Relaxed structures from a DFT study of the etch step PF3(g) → F (on 1 Al) + PF2 (on 1 Al and 1 N) (PF3 breaking its P-F bond) on bare AlN(10-10)

They can include metastable forms, forms that only their symmetry keeps from distorting, and reference structures, such as a clean host or a free molecule. Many lattices were held, and may come from another functional. Learned potentials proposed many of the starting structures, and made any amorphous part.

A slab (48 Al, 3 F, 48 N and 1 P atoms), relaxed in r2SCAN+rVV10 with the first 48 atoms held:
100
Lattice="10.556 0 0 -4.6852 8.7729 0 0 0 27.5" pbc="T T F"
N 8.3 0.931 6.001
N 0.482 2.393 6
N 3.22 3.856 6
N 5.958 5.318 6
N -1.861 6.78 6
N 0.877 8.242 6
Al 1.306 0.851 6.201
Al 4.044 2.313 6.201
Al 6.782 3.775 6.202
Al -1.037 5.237 6.201
Al 1.701 6.699 6.201
Al 4.439 8.161 6.201
Al 6.656 0.716 6.763
N 3.024 0.928 6.84
Al -1.162 2.178 6.763
N 5.762 2.39 6.84
Al 1.576 3.64 6.763
N -2.057 3.853 6.84
Al 4.313 5.102 6.763
N 0.681 5.315 6.84
Al -3.505 6.564 6.763
N 3.419 6.777 6.84
Al -0.767 8.026 6.763
N -4.399 8.239 6.84
N 6.92 0.221 8.64
N -0.898 1.683 8.64
N 1.84 3.146 8.64
N 4.577 4.608 8.64
N -3.241 6.07 8.64
N -0.503 7.532 8.64
Al -0.009 0.019 8.68
Al 2.728 1.482 8.68
Al 5.466 2.944 8.681
Al -2.352 4.406 8.681
Al 0.386 5.868 8.68
Al 3.124 7.33 8.68
Al 5.277 0.003 9.512
N 1.644 0.218 9.535
Al 8.015 1.465 9.512
N 4.381 1.68 9.535
Al 0.197 2.927 9.512
N 7.119 3.143 9.536
Al 2.934 4.389 9.512
N -0.699 4.605 9.535
Al 5.673 5.851 9.512
N 2.039 6.067 9.535
Al -2.146 7.314 9.512
N 4.777 7.529 9.535
Al 1.363 0.744 11.321
N 8.297 0.952 11.325
Al 4.107 2.197 11.335
N 0.471 2.414 11.318
Al 6.842 3.663 11.345
N 3.205 3.87 11.325
Al -0.976 5.124 11.343
N 5.953 5.344 11.329
Al 1.761 6.588 11.345
N -1.868 6.795 11.313
Al 4.501 8.044 11.336
N 0.859 8.262 11.328
Al 6.637 0.748 12.176
N 3 0.929 12.203
Al -1.181 2.235 12.185
N 5.745 2.412 12.209
Al 1.538 3.687 12.184
N -2.077 3.889 12.214
Al 4.298 5.136 12.176
N 0.663 5.353 12.213
Al -3.49 6.584 12.207
N 3.411 6.803 12.21
Al -0.791 8.027 12.206
N -4.386 8.259 12.205
N 6.935 0.192 14.015
Al 2.814 1.496 13.979
N -0.88 1.647 13.996
N 1.862 3.112 13.995
N 4.596 4.581 14.015
N -3.208 6.09 14.038
N -0.536 7.517 14.036
Al 5.805 8.731 13.983
Al 5.492 2.908 14.086
Al -2.316 4.383 14.101
Al 0.386 5.826 14.101
Al 3.142 7.291 14.086
Al 7.955 1.586 14.639
Al 2.869 4.508 14.638
Al 5.218 0.091 14.661
Al 5.633 5.953 14.661
N 4.396 1.646 14.83
Al 0.166 2.988 14.815
N 7.132 3.129 14.838
N -0.669 4.551 14.838
N 2.045 6.05 14.838
N 4.799 7.501 14.834
N 1.624 0.261 14.956
Al -2.128 7.284 14.994
P 1.159 1.148 16.259
F -1.992 7.04 16.632
F 0.322 0.225 17.194
F 2.404 1.346 17.176

A slab (48 Al, 3 F, 48 N and 1 P atoms), relaxed in r2SCAN+rVV10 with the first 48 atoms held:
100
Lattice="10.556 0 0 -4.6852 8.7729 0 0 0 27.5" pbc="T T F"
N 8.3 0.931 6.001
N 0.482 2.393 6
N 3.22 3.856 6
N 5.958 5.318 6
N -1.861 6.78 6
N 0.877 8.242 6
Al 1.306 0.851 6.201
Al 4.044 2.313 6.201
Al 6.782 3.775 6.202
Al -1.037 5.237 6.201
Al 1.701 6.699 6.201
Al 4.439 8.161 6.201
Al 6.656 0.716 6.763
N 3.024 0.928 6.84
Al -1.162 2.178 6.763
N 5.762 2.39 6.84
Al 1.576 3.64 6.763
N -2.057 3.853 6.84
Al 4.313 5.102 6.763
N 0.681 5.315 6.84
Al -3.505 6.564 6.763
N 3.419 6.777 6.84
Al -0.767 8.026 6.763
N -4.399 8.239 6.84
N 6.92 0.221 8.64
N -0.898 1.683 8.64
N 1.84 3.146 8.64
N 4.577 4.608 8.64
N -3.241 6.07 8.64
N -0.503 7.532 8.64
Al -0.009 0.019 8.68
Al 2.728 1.482 8.68
Al 5.466 2.944 8.681
Al -2.352 4.406 8.681
Al 0.386 5.868 8.68
Al 3.124 7.33 8.68
Al 5.277 0.003 9.512
N 1.644 0.218 9.535
Al 8.015 1.465 9.512
N 4.381 1.68 9.535
Al 0.197 2.927 9.512
N 7.119 3.143 9.536
Al 2.934 4.389 9.512
N -0.699 4.605 9.535
Al 5.673 5.851 9.512
N 2.039 6.067 9.535
Al -2.146 7.314 9.512
N 4.777 7.529 9.535
Al 1.368 0.731 11.343
N 8.287 0.947 11.32
Al 4.108 2.195 11.343
N 0.472 2.41 11.319
Al 6.845 3.663 11.346
N 3.214 3.875 11.32
Al -0.979 5.126 11.338
N 5.955 5.341 11.324
Al 1.759 6.585 11.342
N -1.871 6.798 11.318
Al 4.5 8.042 11.344
N 0.859 8.257 11.324
Al 6.632 0.748 12.171
N 3.009 0.957 12.21
Al 9.375 2.206 12.166
N 5.752 2.416 12.212
Al 1.563 3.668 12.164
N -2.058 3.878 12.224
Al 4.3 5.14 12.171
N 0.663 5.328 12.217
Al -3.515 6.609 12.192
N 3.401 6.798 12.214
Al -0.8 8.06 12.19
N 6.139 8.267 12.211
N 6.929 0.195 14.008
N -0.889 1.665 14.006
N 1.849 3.127 14.004
N 4.594 4.587 14.009
N -3.221 6.055 14.013
N -0.5 7.505 14.011
Al 2.738 1.434 14.086
Al 5.483 2.911 14.087
Al 8.2 4.38 14.079
Al 0.414 5.853 14.059
Al 3.141 7.297 14.09
Al -4.662 8.756 14.088
Al 5.205 0.121 14.635
Al 7.948 1.578 14.642
Al 0.14 3.033 14.628
Al 2.878 4.506 14.64
Al 5.617 5.976 14.642
N 1.653 0.201 14.849
N 4.386 1.667 14.843
N 7.13 3.124 14.847
Al -2.194 7.403 14.801
N 4.784 7.517 14.846
N -0.691 4.601 14.916
N 2.043 6.045 14.853
F -1.788 6.642 16.458
P -0.73 5.403 17.149
F -1.86 4.334 17.348
F -1.015 6.095 18.569

A slab (48 Al, 3 F, 48 N and 1 P atoms), relaxed in r2SCAN+rVV10 with the first 48 atoms held:
100
Lattice="10.556 0 0 -4.6852 8.7729 0 0 0 27.5" pbc="T T F"
N 8.3 0.931 6.001
N 0.482 2.393 6
N 3.22 3.856 6
N 5.958 5.318 6
N -1.861 6.78 6
N 0.877 8.242 6
Al 1.306 0.851 6.201
Al 4.044 2.313 6.201
Al 6.782 3.775 6.202
Al -1.037 5.237 6.201
Al 1.701 6.699 6.201
Al 4.439 8.161 6.201
Al 6.656 0.716 6.763
N 3.024 0.928 6.84
Al -1.162 2.178 6.763
N 5.762 2.39 6.84
Al 1.576 3.64 6.763
N -2.057 3.853 6.84
Al 4.313 5.102 6.763
N 0.681 5.315 6.84
Al -3.505 6.564 6.763
N 3.419 6.777 6.84
Al -0.767 8.026 6.763
N -4.399 8.239 6.84
N 6.92 0.221 8.64
N -0.898 1.683 8.64
N 1.84 3.146 8.64
N 4.577 4.608 8.64
N -3.241 6.07 8.64
N -0.503 7.532 8.64
Al -0.009 0.019 8.68
Al 2.728 1.482 8.68
Al 5.466 2.944 8.681
Al -2.352 4.406 8.681
Al 0.386 5.868 8.68
Al 3.124 7.33 8.68
Al 5.277 0.003 9.512
N 1.644 0.218 9.535
Al 8.015 1.465 9.512
N 4.381 1.68 9.535
Al 0.197 2.927 9.512
N 7.119 3.143 9.536
Al 2.934 4.389 9.512
N -0.699 4.605 9.535
Al 5.673 5.851 9.512
N 2.039 6.067 9.535
Al -2.146 7.314 9.512
N 4.777 7.529 9.535
Al 1.369 0.734 11.345
N 8.281 0.946 11.322
Al 4.106 2.195 11.344
N 0.471 2.412 11.324
Al 6.842 3.657 11.345
N 3.211 3.871 11.318
Al -0.974 5.124 11.342
N 5.947 5.336 11.324
Al 1.758 6.591 11.332
N -1.863 6.804 11.322
Al 4.497 8.046 11.342
N 0.866 8.262 11.318
Al 6.62 0.755 12.192
N 3.006 0.963 12.216
Al 9.369 2.21 12.171
N 5.742 2.424 12.216
Al 1.566 3.663 12.175
N -2.068 3.878 12.207
Al 4.298 5.123 12.175
N 0.686 5.335 12.214
Al -3.52 6.602 12.171
N 3.398 6.784 12.214
Al -0.779 8.078 12.192
N 6.141 8.262 12.207
N 6.934 0.198 13.999
N 9.669 1.655 14.006
N 1.863 3.141 14.028
N 4.567 4.585 14.028
Al 0.361 5.833 14.039
N -3.225 6.045 14.006
Al 3.164 7.331 14.039
N -0.493 7.507 14.001
Al 2.776 1.444 14.103
Al 5.47 2.882 14.103
Al 8.219 4.369 14.082
Al -4.674 8.758 14.082
Al 7.945 1.584 14.64
Al 0.135 3.032 14.646
Al 5.618 5.96 14.646
Al -2.207 7.438 14.64
Al 2.864 4.52 14.679
Al 5.254 0.046 14.843
N 1.651 0.209 14.842
N 7.122 3.13 14.842
N -0.685 4.577 14.828
N 4.79 7.501 14.828
N 4.41 1.626 14.867
N 2.016 6.108 14.933
P 1.402 7.259 16.637
F 0.689 5.965 17.147
F 2.871 7.111 17.153
F 0.965 8.088 17.953

A slab (48 Al, 3 F, 48 N and 1 P atoms), relaxed in r2SCAN+rVV10 with the first 48 atoms held:
100
Lattice="10.556 0 0 -4.6852 8.7729 0 0 0 27.5" pbc="T T F"
N 8.3 0.931 6.001
N 0.482 2.393 6
N 3.22 3.856 6
N 5.958 5.318 6
N -1.861 6.78 6
N 0.877 8.242 6
Al 1.306 0.851 6.201
Al 4.044 2.313 6.201
Al 6.782 3.775 6.202
Al -1.037 5.237 6.201
Al 1.701 6.699 6.201
Al 4.439 8.161 6.201
Al 6.656 0.716 6.763
N 3.024 0.928 6.84
Al -1.162 2.178 6.763
N 5.762 2.39 6.84
Al 1.576 3.64 6.763
N -2.057 3.853 6.84
Al 4.313 5.102 6.763
N 0.681 5.315 6.84
Al -3.505 6.564 6.763
N 3.419 6.777 6.84
Al -0.767 8.026 6.763
N -4.399 8.239 6.84
N 6.92 0.221 8.64
N -0.898 1.683 8.64
N 1.84 3.146 8.64
N 4.577 4.608 8.64
N -3.241 6.07 8.64
N -0.503 7.532 8.64
Al -0.009 0.019 8.68
Al 2.728 1.482 8.68
Al 5.466 2.944 8.681
Al -2.352 4.406 8.681
Al 0.386 5.868 8.68
Al 3.124 7.33 8.68
Al 5.277 0.003 9.512
N 1.644 0.218 9.535
Al 8.015 1.465 9.512
N 4.381 1.68 9.535
Al 0.197 2.927 9.512
N 7.119 3.143 9.536
Al 2.934 4.389 9.512
N -0.699 4.605 9.535
Al 5.673 5.851 9.512
N 2.039 6.067 9.535
Al -2.146 7.314 9.512
N 4.777 7.529 9.535
Al 1.37 0.734 11.341
N 8.288 0.947 11.319
Al 4.104 2.195 11.346
N 0.474 2.412 11.319
Al 6.84 3.66 11.344
N 3.212 3.875 11.324
Al -0.975 5.124 11.344
N 5.947 5.335 11.318
Al 1.764 6.583 11.346
N -1.87 6.798 11.318
Al 4.5 8.043 11.34
N 0.864 8.258 11.324
Al 6.635 0.749 12.171
N 3.008 0.95 12.22
Al -1.183 2.215 12.164
N 5.747 2.413 12.218
Al 1.558 3.676 12.171
N -2.07 3.876 12.209
Al 4.301 5.138 12.181
N 0.67 5.34 12.218
Al -3.523 6.597 12.18
N 3.409 6.801 12.221
Al -0.791 8.056 12.181
N -4.413 8.264 12.201
N 6.936 0.197 14.011
N -0.887 1.66 13.998
N 1.85 3.12 14.01
N 4.59 4.586 14.019
N -3.233 6.054 13.99
N -0.493 7.509 14.02
Al 2.736 1.44 14.094
Al 5.478 2.91 14.092
Al -2.341 4.384 14.079
Al 0.406 5.839 14.094
Al 3.154 7.3 14.095
Al -4.677 8.758 14.053
Al 5.215 0.121 14.641
Al 7.95 1.593 14.63
Al 0.126 3.051 14.629
Al 2.87 4.508 14.64
Al 5.627 5.94 14.704
Al -2.197 7.402 14.702
N 7.125 3.132 14.849
N 1.636 0.19 14.854
N 4.384 1.661 14.86
N -0.695 4.592 14.85
N 2.053 6.054 14.862
N 4.805 7.518 14.855
F 6.103 5.821 16.669
F -2.38 6.936 16.674
P 6.648 7.295 17.247
F 6.962 6.7 18.665
